Relaxed surfaces of MnRh2O4 (Fd-3m)

Miller indices refer to the conventional cell with roughly a = 8.6 Å. A slab's termination, or an adsorbate's site, needn't be the most stable one. Unless it was free, the lattice is the bulk crystal's, which may come from another functional.

A (111) slab (12 Mn, 48 O and 24 Rh atoms), relaxed in r2SCAN:
84
Lattice="6.0862 0 0 0 10.5417 0 0 0 29.2482" pbc="T T F"
Rh 4.565 2.66 7.005
Mn 1.522 4.396 8.335
Mn 4.565 9.682 8.392
O 4.565 1.05 8.466
O 3.176 3.457 8.489
O 5.953 3.457 8.489
O 1.522 0.874 8.646
O 1.522 6.246 8.637
O 0.071 8.728 8.643
O 2.973 8.728 8.643
O 4.565 6.159 8.666
Rh 0.009 1.759 9.636
Rh 3.034 1.759 9.636
Rh 4.565 4.41 9.648
Rh 0.002 7.027 9.656
Rh 3.041 7.027 9.656
Rh 1.522 9.663 9.652
O 4.565 2.64 10.717
O 0.126 0.093 10.835
O 2.917 0.093 10.835
O 1.522 2.476 10.836
O 1.522 7.91 10.759
O 3.181 5.337 10.853
O 5.948 5.337 10.853
O 4.565 7.757 10.852
Mn 1.522 4.39 11.542
Mn 4.565 9.666 11.537
Rh 1.522 0.88 12.132
Rh 4.565 6.15 12.141
Mn 4.565 2.637 12.731
Mn 1.522 7.906 12.762
O 0.144 1.677 13.435
O 2.899 1.677 13.435
O 4.565 4.557 13.44
O 3.187 6.942 13.444
O 5.943 6.942 13.444
O 1.522 9.833 13.438
O 1.522 4.392 13.567
O 4.565 9.664 13.563
Rh 3.044 0.003 14.622
Rh 6.086 0.003 14.622
Rh 1.522 2.636 14.625
Rh 3.044 5.268 14.628
Rh 6.086 5.268 14.628
Rh 4.565 7.906 14.625
O 1.522 0.879 15.684
O 4.565 6.149 15.688
O 4.565 0.714 15.81
O 0.144 3.594 15.816
O 2.899 3.594 15.816
O 1.522 5.979 15.813
O 3.187 8.871 15.806
O 5.942 8.871 15.806
Mn 4.565 2.634 16.519
Mn 1.522 7.907 16.488
Rh 1.522 4.391 17.118
Rh 4.565 9.663 17.11
Mn 1.522 0.881 17.708
Mn 4.565 6.146 17.713
O 1.522 2.795 18.415
O 0.126 5.178 18.416
O 2.917 5.178 18.416
O 4.565 8.056 18.398
O 3.181 10.476 18.398
O 5.948 10.476 18.398
O 4.565 2.631 18.533
O 1.522 7.903 18.491
Rh 4.565 0.861 19.603
Rh 0.01 3.512 19.614
Rh 3.034 3.512 19.614
Rh 1.522 6.15 19.599
Rh 0.002 8.786 19.594
Rh 3.041 8.786 19.594
O 1.522 4.398 20.604
O 0.069 7.085 20.607
O 2.974 7.085 20.607
O 1.522 9.566 20.613
O 4.565 9.653 20.584
O 3.176 1.814 20.761
O 5.953 1.814 20.761
O 4.565 4.221 20.785
Mn 1.522 0.875 20.916
Mn 4.565 6.13 20.86
Rh 4.565 2.61 22.245

A (111) slab (6 Mn, 24 O and 12 Rh atoms, net moment 1 μB), relaxed in r2SCAN with the first 16 atoms held:
42
Lattice="6.0862 0 0 -3.0431 5.2708 0 0 0 28.627" pbc="T T F"
Mn -1.522 4.392 11.518
Rh 4.565 0.878 12.139
Mn 1.522 2.635 12.761
O -0.144 1.674 13.44
O 3.187 1.674 13.44
O 1.522 4.558 13.44
O -1.522 4.392 13.558
Rh 0 0 14.624
Rh 3.043 0 14.624
Rh -1.522 2.635 14.624
O 4.565 0.878 15.69
O 1.522 0.713 15.808
O -0.144 3.597 15.808
O 3.187 3.597 15.808
Mn 1.522 2.635 16.488
Rh -1.522 4.392 17.109
Rh 1.522 2.635 7.016
Mn -1.522 4.392 8.32
O 1.522 1.029 8.496
O 0.13 3.439 8.496
O 2.913 3.439 8.496
O 4.565 0.878 8.643
Rh -0.008 1.752 9.646
Rh 3.051 1.752 9.646
Rh 1.522 4.401 9.646
O 1.522 2.635 10.735
O 3.18 0.079 10.842
O 5.949 0.079 10.842
O 4.565 2.477 10.842
Mn 4.565 0.878 17.715
O -1.522 2.789 18.4
O -2.91 5.194 18.4
O -0.133 5.194 18.4
O 1.522 2.635 18.491
Rh 1.522 0.88 19.591
Rh 0.001 3.513 19.591
Rh 3.042 3.513 19.591
O 0.075 1.8 20.606
O 2.968 1.8 20.606
O 1.522 4.306 20.606
O -1.522 4.392 20.569
Mn 4.565 0.878 20.913

A (100) slab (12 Mn, 48 O and 24 Rh atoms, net moment 2 μB), relaxed in r2SCAN:
84
Lattice="8.6072 0 0 0 8.6072 0 0 0 27.2509" pbc="T T F"
Mn 1.723 8.184 8.124
O 1.982 2.157 8.249
Rh 2.082 4.233 8.248
Rh 8.547 2.195 8.342
Rh 4.3 6.441 8.253
O 4.341 8.485 8.309
O 8.463 0.124 8.357
O 6.529 2.01 8.431
O 0.064 4.182 8.357
O 2.231 6.322 8.381
O 6.3 6.561 8.352
Rh 6.358 8.59 8.356
O 4.027 4.502 8.493
Mn 7.471 5.37 9.234
Mn 3.351 1.248 9.311
O 6.523 0.114 10.345
O 8.483 2.04 10.324
Rh 8.557 0.002 10.424
Rh 6.435 2.173 10.433
Rh 2.111 6.443 10.448
O 2.017 8.533 10.44
O 6.347 4.227 10.509
Rh 4.269 4.339 10.46
O 2.243 4.429 10.531
O 4.128 6.36 10.517
O 0.032 6.555 10.495
O 4.419 2.304 10.572
Mn 1.046 3.239 11.534
Mn 5.323 7.536 11.537
O 6.328 2.289 12.519
O 4.403 4.214 12.526
O 2 6.59 12.48
O 0.071 8.519 12.464
Rh 2.121 0.021 12.563
Rh 4.284 2.178 12.606
Rh 6.434 4.328 12.577
Rh 8.571 6.472 12.566
O 4.167 0.13 12.69
O 2.231 2.063 12.69
O 8.476 4.428 12.673
O 6.531 6.376 12.673
Mn 7.5 1.091 13.645
Mn 3.192 5.399 13.625
O 2.217 0.116 14.608
O 6.515 4.412 14.632
O 8.491 6.389 14.625
Rh 4.274 0.008 14.734
O 4.162 2.059 14.651
Rh 2.111 2.173 14.732
Rh 8.568 4.332 14.72
Rh 6.433 6.464 14.72
O 0.059 2.288 14.799
O 2.004 4.227 14.801
O 4.389 6.561 14.8
O 6.328 8.507 14.802
Mn 5.331 3.23 15.815
Mn 1.062 7.566 15.813
O 1.956 2.329 16.78
O 0.046 4.242 16.769
O 6.343 6.55 16.769
O 4.431 8.46 16.781
Rh 8.549 2.191 16.865
Rh 2.097 4.344 16.865
Rh 4.293 6.446 16.865
Rh 6.446 8.601 16.866
O 8.488 0.148 16.997
O 6.508 2.036 17.002
O 4.138 4.406 17
O 2.25 6.385 17
Mn 7.498 5.396 18.085
Mn 4.234 0.053 18.855
O 6.473 0.129 18.905
Mn 2.156 2.131 18.854
O 8.521 2.054 18.903
O 2.232 4.373 18.904
O 4.157 6.421 18.905
Rh 6.415 2.203 18.989
O 6.283 4.181 19.026
Rh 4.306 4.313 18.991
Rh 2.083 6.479 18.988
O 0.105 6.611 19.025
Rh 8.581 8.588 18.99
O 4.298 2.192 19.065
O 2.095 8.596 19.062

A (311) slab (8 Mn, 32 O and 16 Rh atoms), relaxed in r2SCAN with the first 24 atoms held:
56
Lattice="6.0862 0 0 -3.0431 10.0929 0 0 0 24.1638" pbc="T T F"
O 4.565 1.463 10.01
Mn -1.522 9.634 10.181
Rh 0 2.753 10.506
Rh 3.043 2.753 10.506
Rh 1.522 7.799 10.506
Mn -1.522 5.964 10.83
O 1.522 4.042 11.001
O 4.565 3.956 11.185
O 0.144 9.132 11.247
O 2.899 9.132 11.247
Rh 4.565 0.459 11.803
O -0.144 1.878 12.36
O 3.187 1.878 12.36
O 1.522 7.055 12.422
O -1.522 6.968 12.605
Mn 1.522 5.046 12.777
Rh 4.565 3.211 13.101
Rh 0 8.258 13.101
Rh 3.043 8.258 13.101
Mn 1.522 1.376 13.425
O 1.522 9.547 13.597
O -0.144 4.544 13.842
O 3.187 4.544 13.842
O -1.522 9.461 13.781
O 0.051 0.951 7.503
O 2.992 0.951 7.503
O 1.522 6.145 7.455
O -1.522 6.154 7.456
Rh 1.522 2.061 7.892
Mn 4.565 4.294 7.924
Rh -0.023 7.352 7.989
Rh 3.066 7.352 7.989
Mn 4.565 0.515 8.227
O 0.183 3.569 8.62
O 2.86 3.569 8.62
O -1.522 8.501 8.635
O 1.522 8.616 8.607
Rh 1.522 5.034 9.157
O 0.166 6.468 9.756
O 2.877 6.468 9.756
O 1.522 1.513 10.033
Rh -1.522 5.934 14.453
O 4.565 2.451 15.016
O 1.522 2.643 14.992
O -0.143 7.39 14.969
O 3.186 7.39 14.969
Mn 4.565 0.471 15.451
Mn 1.522 6.577 15.703
Rh -1.522 8.807 15.673
Rh -0.002 3.681 15.804
Rh 3.046 3.681 15.804
O 0.183 0.059 16.279
O 2.86 0.059 16.279
O 4.565 4.883 16.262
Rh 1.522 1.561 16.521
O 1.522 4.843 16.458

A (211) slab (12 Mn, 48 O and 24 Rh atoms, net moment 1.3 μB), relaxed in r2SCAN with the first 36 atoms held:
84
Lattice="6.0862 0 0 0 14.9082 0 0 0 24.8817" pbc="T T F"
O 4.565 3.668 10.518
Rh 1.522 0 10.684
O 1.522 3.551 10.684
Mn 1.522 5.591 10.684
Rh 4.565 7.454 10.684
Mn 1.522 9.318 10.684
O 1.522 11.357 10.684
O 4.565 11.24 10.85
O 0.144 1.301 11.479
O 2.899 1.301 11.479
O 3.187 8.638 11.645
O 5.943 8.638 11.645
Rh 0 12.423 11.562
Rh 3.043 12.423 11.562
O 1.522 13.607 12.275
Mn 4.565 0.621 12.441
Rh 1.522 2.485 12.441
Mn 4.565 4.348 12.441
O 4.565 6.388 12.441
Rh 4.565 9.939 12.441
O 4.565 13.49 12.441
O 1.522 6.27 12.607
O 3.187 11.24 13.236
O 5.943 11.24 13.236
Rh 0 7.454 13.319
Rh 3.043 7.454 13.319
O 0.144 3.668 13.402
O 2.899 3.668 13.402
O 4.565 8.638 14.032
O 1.522 1.418 14.198
Rh 1.522 4.969 14.198
O 1.522 8.52 14.198
Mn 1.522 10.56 14.198
Rh 4.565 12.423 14.198
Mn 1.522 14.287 14.198
O 4.565 1.301 14.364
Rh 4.565 2.427 7.017
O 1.522 6.418 7.353
O 4.565 6.366 7.396
Mn 1.522 4.527 7.628
Rh 0.023 7.476 8.115
Rh 3.02 7.476 8.115
O 3.18 3.699 8.153
O 5.949 3.699 8.153
O 0.042 11.207 8.286
O 3.001 11.207 8.286
Rh 4.565 4.988 8.899
O 1.522 8.516 8.93
Mn 4.565 10.601 8.893
Rh 1.522 12.219 8.909
O 4.565 1.399 8.958
O 4.565 8.615 8.958
O 1.522 1.304 9.149
Mn 4.565 14.416 9.31
O 3.194 6.301 9.711
O 5.935 6.301 9.711
Rh 0.008 2.472 9.79
Rh 3.035 2.472 9.79
O 0.166 13.573 9.861
O 2.877 13.573 9.861
O 0.159 6.297 15.007
O 2.884 6.297 15.007
O 3.21 13.691 15.033
O 5.919 13.691 15.033
Rh 0.004 2.489 15.1
Rh 3.039 2.489 15.1
Mn 4.565 5.44 15.566
O 1.522 3.66 15.728
O 4.565 3.57 15.783
O 1.522 11.691 15.863
Rh 4.565 0.01 15.957
Rh 1.522 7.575 15.961
Mn 4.565 9.343 16.038
O 4.565 11.399 15.987
O 3.149 1.205 16.653
O 5.98 1.205 16.653
O 0.207 8.819 16.796
O 2.837 8.819 16.796
Rh 3.046 12.534 16.872
Rh 6.083 12.534 16.872
Rh 1.522 10.311 17.129
Mn 1.522 0.524 17.16
O 4.565 13.576 17.582
O 1.522 13.657 17.625

A (211) slab (12 Mn, 48 O and 24 Rh atoms, net moment 1.4 μB), relaxed in r2SCAN with the first 36 atoms held:
84
Lattice="6.0862 0 0 0 14.9082 0 0 0 24.8817" pbc="T T F"
O 4.565 3.668 10.518
Rh 1.522 0 10.684
O 1.522 3.551 10.684
Mn 1.522 5.591 10.684
Rh 4.565 7.454 10.684
Mn 1.522 9.318 10.684
O 1.522 11.357 10.684
O 4.565 11.24 10.85
O 0.144 1.301 11.479
O 2.899 1.301 11.479
O 3.187 8.638 11.645
O 5.943 8.638 11.645
Rh 0 12.423 11.562
Rh 3.043 12.423 11.562
O 1.522 13.607 12.275
Mn 4.565 0.621 12.441
Rh 1.522 2.485 12.441
Mn 4.565 4.348 12.441
O 4.565 6.388 12.441
Rh 4.565 9.939 12.441
O 4.565 13.49 12.441
O 1.522 6.27 12.607
O 3.187 11.24 13.236
O 5.943 11.24 13.236
Rh 0 7.454 13.319
Rh 3.043 7.454 13.319
O 0.144 3.668 13.402
O 2.899 3.668 13.402
O 4.565 8.638 14.032
O 1.522 1.418 14.198
Rh 1.522 4.969 14.198
O 1.522 8.52 14.198
Mn 1.522 10.56 14.198
Rh 4.565 12.423 14.198
Mn 1.522 14.287 14.198
O 4.565 1.301 14.364
Rh 4.565 2.435 7.022
O 1.522 6.426 7.345
O 4.565 6.366 7.396
Mn 1.522 4.538 7.626
Rh 0.023 7.48 8.114
Rh 3.02 7.48 8.114
O 3.175 3.7 8.152
O 5.954 3.7 8.152
O 0.042 11.203 8.291
O 3.001 11.203 8.291
Rh 4.565 4.989 8.898
O 1.522 8.517 8.929
Mn 4.565 10.605 8.904
Rh 1.522 12.219 8.91
O 4.565 1.396 8.958
O 4.565 8.615 8.959
O 1.522 1.304 9.151
Mn 4.565 14.413 9.309
O 3.194 6.302 9.708
O 5.936 6.302 9.708
Rh 0.007 2.472 9.791
Rh 3.036 2.472 9.791
O 0.166 13.573 9.862
O 2.877 13.573 9.862
O 0.157 6.296 15.006
O 2.886 6.296 15.006
O 3.206 13.678 15.05
O 5.923 13.678 15.05
Rh 0.003 2.487 15.099
Rh 3.04 2.487 15.099
Mn 4.565 5.435 15.567
O 1.522 3.659 15.726
O 4.565 3.567 15.782
O 1.522 11.657 15.879
Rh 4.565 0.011 15.964
Rh 1.522 7.569 15.961
Mn 4.565 9.336 16.039
O 4.565 11.388 15.973
O 3.123 1.21 16.632
O 6.006 1.21 16.632
O 0.201 8.803 16.798
O 2.842 8.803 16.798
Rh 3.046 12.506 16.882
Rh 6.083 12.506 16.882
Mn 1.522 0.475 17.238
Rh 1.522 10.286 17.154
O 4.565 13.56 17.582
O 1.522 13.578 17.674

A (310) slab (16 Mn, 64 O and 32 Rh atoms), relaxed in r2SCAN:
112
Lattice="8.6072 0 0 0 13.6092 0 0 0 25.3559" pbc="T T F"
O 2.386 5.591 7.21
O 2.193 12.452 7.203
O 4.223 7.248 7.866
Rh 2.19 7.444 7.916
Rh 2.026 0.53 7.981
O 0.137 0.704 8.103
O 4.068 0.726 8.057
Rh 4.177 5.272 8.052
O 0.167 7.559 8.061
Mn 1.449 4.234 8.184
Mn 2.876 11.088 8.187
O 2.23 2.505 8.719
Rh 4.304 2.599 8.66
O 6.335 2.702 8.739
O 2.069 9.387 8.663
Rh 8.58 9.478 8.655
O 6.604 9.596 8.72
Mn 7.516 1.342 9.223
Mn 5.411 8.097 9.167
Rh 6.473 4.632 9.31
Rh 6.487 11.488 9.3
O 8.53 4.799 9.353
O 8.457 11.358 9.373
O 4.382 11.6 9.375
O 4.546 4.347 9.645
Rh 0.011 6.775 9.918
O 2.07 6.945 9.852
Rh 4.287 13.583 9.949
O 2.234 0.062 9.96
O 6.579 6.596 10.011
O 6.344 13.478 9.987
O 0.127 8.744 10.499
Rh 2.169 8.832 10.632
O 4.149 1.854 10.706
Rh 2.123 1.973 10.686
Mn 3.174 5.457 10.735
O 4.21 8.89 10.742
Mn 1.015 12.197 10.65
O 0.061 2.067 10.751
O 6.335 11.031 11.233
O 2.03 3.905 11.345
Rh 8.59 4.048 11.309
Rh 4.304 10.87 11.3
O 6.574 4.165 11.443
O 2.259 10.742 11.383
O 8.495 6.014 11.869
O 4.413 12.834 11.886
Mn 5.356 2.701 12.039
Rh 6.457 6.116 11.999
Mn 7.55 9.535 11.983
Rh 6.456 12.931 11.982
O 4.402 6.204 12.143
O 8.506 12.993 12.135
O 2.252 8.306 12.618
O 6.556 1.22 12.738
Rh 8.598 1.35 12.692
O 2.034 1.464 12.679
O 6.338 8.062 12.677
Rh 4.295 8.177 12.664
O 0.098 3.322 13.213
O 4.202 10.143 13.221
Mn 1.052 6.825 13.317
Rh 2.153 3.411 13.357
Rh 2.152 10.204 13.374
Mn 3.246 13.601 13.373
O 4.192 3.512 13.487
O 0.109 10.302 13.47
O 2.271 5.362 13.913
Rh 4.286 5.479 14.047
O 6.334 5.622 14.011
O 6.563 12.393 13.973
O 2.031 12.105 14.123
Rh 0.001 12.266 14.055
O 8.514 0.636 14.614
Mn 7.478 4.07 14.621
O 4.365 7.46 14.605
O 8.452 7.673 14.649
Rh 6.472 0.695 14.724
Rh 6.427 7.553 14.67
Mn 5.319 10.938 14.706
O 4.43 0.782 14.857
O 2.275 2.93 15.345
Rh 4.314 2.751 15.438
O 6.537 9.465 15.396
Rh 8.591 9.553 15.407
O 2.041 9.657 15.369
O 6.374 2.582 15.504
O 0.243 5.179 15.711
O 4.226 4.728 16.003
Rh 2.169 4.894 16.046
O 0.078 11.536 15.981
O 4.153 11.778 15.983
Mn 3.212 8.185 16.133
Rh 2.183 11.648 16.056
Mn 1.108 1.429 16.189
O 2.031 6.824 16.617
O 6.533 7.021 16.637
O 2.3 13.54 16.636
Rh 4.276 0.049 16.701
O 6.373 0.139 16.693
Rh 0 6.927 16.696
Mn 5.753 5.293 17.172
Mn 7.18 12.048 17.169
O 4.471 1.968 17.295
Rh 8.481 4.255 17.304
O 4.441 8.823 17.253
O 8.372 8.8 17.299
Rh 6.494 2.082 17.44
Rh 6.329 8.996 17.375
O 8.526 2.278 17.49
O 6.689 3.935 18.146
O 6.496 10.683 18.153

A (331) slab (24 Mn, 96 O and 48 Rh atoms, net moment 4 μB), relaxed in r2SCAN:
168
Lattice="12.1725 0 0 3.0431 13.2647 0 0 0 26.1878" pbc="T T F"
O 6.512 1.393 7.68
O 12.392 7.483 7.758
O 6.246 7.614 7.757
O 3.216 7.652 7.898
O 9.091 1.197 8.043
Rh 4.844 2.458 8.031
O 9.265 7.697 7.965
O 0.477 1.088 8.109
O 3.295 1.193 8.123
Mn 4.773 8.655 8.118
Rh 12.546 5.499 8.234
Rh 3.297 5.661 8.222
Rh 6.224 5.659 8.161
Mn 10.918 8.536 8.165
Rh 4.189 12.512 8.239
Rh 9.172 5.687 8.345
Mn 7.891 2.529 8.529
Rh 10.645 13.261 8.559
Mn 1.696 2.332 8.692
O 3.299 3.66 8.697
O 9.28 3.741 8.707
O 12.447 3.609 8.819
O 6.272 3.722 8.756
O 10.576 10.235 8.808
O 4.517 10.42 8.752
O 7.58 10.095 8.883
O 13.697 10.063 8.885
Mn 10.796 0.658 9.062
Rh 13.807 8.079 9.129
Rh 7.655 8.126 9.15
Mn 4.363 0.327 9.381
O 10.873 5.774 9.43
O 1.746 6.049 9.489
O 7.679 6.089 9.51
O 4.737 5.795 9.68
O 9.082 12.533 9.744
O 12.061 12.459 9.745
O 5.963 12.445 9.775
O 3.08 12.484 9.855
Rh 10.809 3.814 10.067
Rh 6.07 10.497 10.144
Rh 9.083 10.534 10.127
Rh 12.142 10.48 10.097
Rh 4.707 3.844 10.212
Rh 3.004 10.515 10.175
O 12.339 8.447 10.564
O 2.962 8.496 10.629
O 6.208 8.476 10.596
O 9.018 8.524 10.633
O 10.729 1.903 10.727
O 1.611 1.678 10.82
O 7.64 1.73 10.832
O 4.625 1.877 10.837
Mn 10.67 7.322 10.82
Mn 4.586 7.344 10.962
Rh 10.636 12.959 11.133
Rh 4.568 12.928 11.182
Mn 1.61 5.208 11.358
Mn 7.701 5.221 11.38
O 7.568 10.699 11.524
O 13.651 10.671 11.509
O 4.543 10.904 11.519
O 10.623 10.944 11.451
O 3.28 4.08 11.641
O 9.374 4.104 11.557
O 12.12 4.092 11.62
O 6.042 4.102 11.717
Rh 9.191 2.117 12.069
Rh 12.239 2.098 12.097
Rh 7.608 8.738 12.111
Rh 13.715 8.718 12.094
Rh 3.094 2.088 12.151
Rh 6.155 2.111 12.16
O 9.009 0.111 12.536
O 0.157 0.117 12.624
O 2.931 0.107 12.63
O 6.245 0.123 12.613
O 10.684 6.579 12.689
O 1.587 6.746 12.689
O 7.628 6.764 12.695
O 4.607 6.542 12.792
Mn 13.713 12.212 12.838
Mn 7.626 12.215 12.888
Rh 10.715 4.555 13.042
Rh 4.622 4.528 13.141
Mn 10.667 10.149 13.314
O 10.719 2.543 13.393
Mn 4.587 10.135 13.392
O 1.549 2.302 13.515
O 7.707 2.352 13.497
O 4.616 2.509 13.493
O 2.921 8.96 13.61
O 9.003 8.99 13.586
O 12.328 8.978 13.583
O 6.253 8.965 13.65
Rh 9.169 6.997 14.042
Rh 12.214 6.99 14.039
Rh 1.539 0.329 14.127
Rh 7.673 0.376 14.073
Rh 3.075 6.964 14.1
Rh 6.128 6.963 14.107
O 9.344 5.006 14.535
O 12.078 5.003 14.512
O 3.21 4.973 14.556
O 5.996 4.966 14.597
O 10.661 11.676 14.644
O 13.744 11.391 14.698
Mn 1.553 3.849 14.822
O 7.626 11.458 14.764
O 4.611 11.627 14.754
Mn 7.681 3.846 14.9
Rh 13.714 9.386 15.035
Rh 7.65 9.436 15.065
Mn 10.713 1.758 15.228
Mn 4.585 1.669 15.314
O 10.69 7.248 15.368
O 7.667 7.364 15.364
O 13.705 7.357 15.356
O 9.12 0.582 15.507
O 4.608 7.147 15.471
O 2.9 0.588 15.63
O 12.293 0.573 15.602
O 6.334 0.699 15.612
Rh 10.733 5.291 16.003
Rh 12.194 11.834 16.015
Rh 4.582 5.21 16.084
Rh 3.069 11.817 16.097
Rh 9.184 11.97 16.069
Rh 6.13 11.871 16.156
O 3.006 9.845 16.422
O 12.208 9.857 16.404
O 9.13 10.011 16.425
O 10.755 3.337 16.51
O 6.271 9.857 16.546
O 1.478 3.012 16.697
O 4.548 3.234 16.675
O 7.816 3.09 16.814
Mn 10.597 8.843 16.898
Rh 7.819 1.017 17.049
Rh 1.493 0.976 17.103
Mn 4.675 8.481 17.11
O 10.735 12.321 17.271
O 3.05 5.328 17.402
Mn 7.453 6.508 17.39
O 13.658 12.015 17.381
O 4.569 12.268 17.373
O 7.685 12.368 17.385
O 6.057 5.245 17.452
O 12.243 5.431 17.491
O 9.297 5.51 17.536
Rh 13.732 9.132 17.628
Mn 1.719 6.588 17.655
Rh 7.794 9.046 17.655
Rh 6.13 3.315 17.905
Rh 2.951 3.425 17.915
Rh 9.455 3.455 17.992
Mn 10.937 0.445 18.05
Rh 12.255 3.496 18.083
Mn 4.677 0.777 18.185
Rh 10.841 6.723 18.188
O 6.403 7.795 18.172
O 2.974 7.877 18.157
O 9.397 1.454 18.258
O 2.961 1.426 18.378
O 6.406 1.383 18.411
O 9.58 8.272 18.351
O 12.313 1.541 18.519
O 12.571 7.751 18.48

A (311) slab (16 Mn, 64 O and 32 Rh atoms), relaxed in r2SCAN:
112
Lattice="10.5417 0 0 3.5139 11.6543 0 0 0 24.7207" pbc="T T F"
Rh 5.852 6.191 7.753
O 2.748 7.116 7.833
O 6.915 4.471 7.938
O 1.027 1.276 8.001
O 6.179 1.268 7.996
O 1.904 4.189 7.956
O 7.682 7.043 7.957
O 3.62 10.034 8.005
O 8.821 10.11 8.023
Rh 3.448 5.32 8.448
Rh 10.279 11.201 8.445
Mn 9.785 1.773 8.474
Rh 2.603 2.37 8.532
Rh 8.626 5.359 8.469
Mn 11.604 7.679 8.473
Rh 4.304 8.235 8.476
Rh 5.226 11.151 8.562
Mn 6.12 2.918 8.723
Mn 7.858 8.772 8.759
O 9.629 3.638 9.114
O 8.584 0.373 9.156
O 3.253 0.598 9.188
O 4.243 3.511 9.158
O 10.4 6.244 9.153
O 5.958 9.301 9.208
O 11.314 9.497 9.195
O 4.866 6.483 9.32
Rh 11.414 4.536 9.701
Rh 13.113 10.32 9.749
O 1.844 2.828 10.312
O 4.339 11.204 10.346
O 8.051 5.517 10.368
O 7.091 2.633 10.516
O 2.554 5.427 10.462
O 3.494 8.64 10.492
O 8.816 8.467 10.556
O 9.747 11.37 10.613
Mn 4.328 0.275 10.731
Mn 6.147 6.107 10.847
Rh 8.775 3.713 10.995
Rh 9.632 6.635 11.025
Rh 7.868 0.8 11.05
Rh 3.516 3.73 11.078
Rh 5.225 9.527 11.117
Rh 10.484 9.559 11.08
Mn 0.918 1.33 11.398
O 10.424 4.809 11.502
Mn 2.612 7.143 11.482
O 9.522 1.912 11.642
O 12.157 10.636 11.58
O 11.221 7.729 11.695
O 4.412 2.032 11.777
O 5.19 4.639 11.827
O 6.917 10.444 11.808
O 6.125 7.845 11.86
Rh 6.166 2.912 12.342
Rh 7.892 8.744 12.378
O 7.142 1.211 12.911
O 7.934 3.811 12.86
O 8.868 7.016 12.893
O 9.646 9.624 12.943
O 2.838 3.927 13.025
O 1.901 1.02 13.14
O 4.536 9.744 13.078
Mn 11.446 4.513 13.238
O 3.635 6.847 13.217
Mn 13.141 10.326 13.322
Rh 3.575 2.097 13.64
Rh 8.833 2.129 13.603
Rh 10.543 7.925 13.642
Rh 4.427 5.021 13.695
Rh 5.283 7.943 13.725
Rh 6.191 10.855 13.67
Mn 7.912 5.549 13.873
Mn 9.731 11.381 13.989
O 4.312 0.286 14.107
O 10.564 3.016 14.228
O 5.243 3.189 14.164
O 6.968 9.023 14.203
O 11.505 6.229 14.258
O 9.719 0.452 14.374
O 6.008 6.139 14.352
O 12.215 8.828 14.408
Rh 0.945 1.336 14.971
Rh 2.645 7.12 15.019
O 9.193 5.173 15.4
O 2.745 2.159 15.525
O 8.1 2.355 15.512
O 10.805 11.058 15.532
O 3.659 5.411 15.567
O 4.429 8.018 15.607
O 9.816 8.145 15.561
O 5.475 11.283 15.564
Mn 6.2 2.884 15.961
Mn 7.938 8.738 15.997
Rh 8.833 0.505 16.158
Rh 9.755 3.421 16.244
Mn 2.455 3.977 16.247
Rh 11.456 9.286 16.188
Mn 4.274 9.883 16.245
Rh 3.78 0.455 16.274
Rh 5.432 6.296 16.251
Rh 10.61 6.336 16.273
O 5.238 1.546 16.697
O 10.438 1.622 16.715
O 7.879 10.388 16.723
O 13.031 10.379 16.719
O 6.376 4.613 16.763
O 7.143 7.184 16.782
O 12.154 7.467 16.764
O 11.311 4.54 16.887
Rh 8.206 5.465 16.967
